Relaxed crystal structures

NiSb (P63/mmc), relaxed in revTPSS:
{"group": "P6_3/mmc", "cell": {"a": 3.946, "c": 5.064}, "sites": [["Ni", "2a", 0, 0, 0], ["Sb", "2c", "1/3", "2/3", 0.25]]}

Ni9Zn2Ga7 (P-31m), relaxed in r2SCAN:
{"group": "P-31m", "cell": {"a": 7.037, "c": 4.977}, "sites": [["Ga", "1a", 0, 0, 0], ["Zn", "2c", "1/3", "2/3", 0], ["Ga", "6k", 0.3386, 0, 0.3248], ["Ni", "1b", 0, 0, 0.5], ["Ni", "2d", "1/3", "2/3", 0.5], ["Ni", "6k", 0.3263, 0, 0.8237]]}

Ni9Zn2Al7 (P-31m), relaxed in r2SCAN:
{"group": "P-31m", "cell": {"a": 6.999, "c": 4.959}, "sites": [["Al", "1a", 0, 0, 0], ["Zn", "2c", "1/3", "2/3", 0], ["Al", "6k", 0.3344, 0, 0.33], ["Ni", "1b", 0, 0, 0.5], ["Ni", "2d", "1/3", "2/3", 0.5], ["Ni", "6k", 0.33, 0, 0.8285]]}

Ni9Zn2Ga4Al3 (P31m), relaxed in r2SCAN:
{"group": "P31m", "cell": {"a": 7.018, "c": 4.966}, "sites": [["Ga", "1a", 0, 0, 0], ["Zn", "2b", "1/3", "2/3", -0.0032], ["Al", "3c", 0.3358, 0, 0.3223], ["Ga", "3c", 0.6622, 0, 0.6614], ["Ni", "1a", 0, 0, 0.4974], ["Ni", "2b", "1/3", "2/3", 0.4935], ["Ni", "3c", 0.3273, 0, 0.8216], ["Ni", "3c", 0.6703, 0, 0.164]]}

Ni9Zn2Ga7 (Cmmm), relaxed in r2SCAN:
{"group": "Cmmm", "cell": {"a": 12.207, "b": 12.214, "c": 2.863}, "sites": [["Ga", "2a", 0, 0, 0], ["Zn", "4g", 0.3322, 0, 0], ["Ga", "4i", 0, 0.3371, 0], ["Ga", "8p", 0.1688, 0.1641, 0], ["Ni", "2c", 0.5, 0, 0.5], ["Ni", "4h", 0.1622, 0, 0.5], ["Ni", "4j", 0, 0.169, 0.5], ["Ni", "8q", 0.3349, 0.1719, 0.5]]}

Ni9Zn2Ga6Al (R-3), relaxed in r2SCAN:
{"group": "R-3", "cell": {"a": 7.021, "c": 14.927}, "sites": [["Al", "3a", 0, 0, 0], ["Zn", "6c", 0, 0, 0.3331], ["Ga", "18f", 0.3353, 0.0005, 0.1079], ["Ni", "3b", 0, 0, 0.5], ["Ni", "6c", 0, 0, 0.1651], ["Ni", "18f", 0.337, 0.0033, 0.2746]]}

Ni9Zn2Ga6Al (P6/mmm), relaxed in r2SCAN:
{"group": "P6/mmm", "cell": {"a": 8.551, "c": 3.936}, "sites": [["Al", "1a", 0, 0, 0], ["Zn", "2c", "1/3", "2/3", 0], ["Ga", "6k", 0.3344, 0, 0.5], ["Ni", "3f", 0.5, 0, 0], ["Ni", "6l", 0.1653, 0.3306, 0]]}

Ni9Zn2Ga6Al (P1), relaxed in r2SCAN:
{"group": "P1", "cell": {"a": 6.408, "b": 6.425, "c": 6.42, "alpha": 66.42, "beta": 66.52, "gamma": 66.36}, "sites": [["Ga", "1a", 0, 0, 0], ["Zn", "1a", 0.3286, 0.3385, 0.3309], ["Zn", "1a", 0.6616, 0.6691, 0.6707], ["Al", "1a", 0.443, 0.7748, 0.1085], ["Ga", "1a", 0.1029, 0.4492, 0.7703], ["Ga", "1a", 0.7672, 0.1102, 0.448], ["Ga", "1a", 0.5488, 0.2281, 0.8946], ["Ga", "1a", 0.8852, 0.5566, 0.2298], ["Ga", "1a", 0.228, 0.8946, 0.5492], ["Ni", "1a", 0.4955, 0.5016, 0.5011], ["Ni", "1a", 0.16, 0.1683, 0.1643], ["Ni", "1a", 0.8321, 0.8372, 0.8357], ["Ni", "1a", 0.6115, 0.9442, 0.2713], ["Ni", "1a", 0.2669, 0.6149, 0.9406], ["Ni", "1a", 0.9372, 0.2715, 0.6141], ["Ni", "1a", 0.3828, 0.0612, 0.7283], ["Ni", "1a", 0.7253, 0.3887, 0.059], ["Ni", "1a", 0.0543, 0.7318, 0.3871]]}
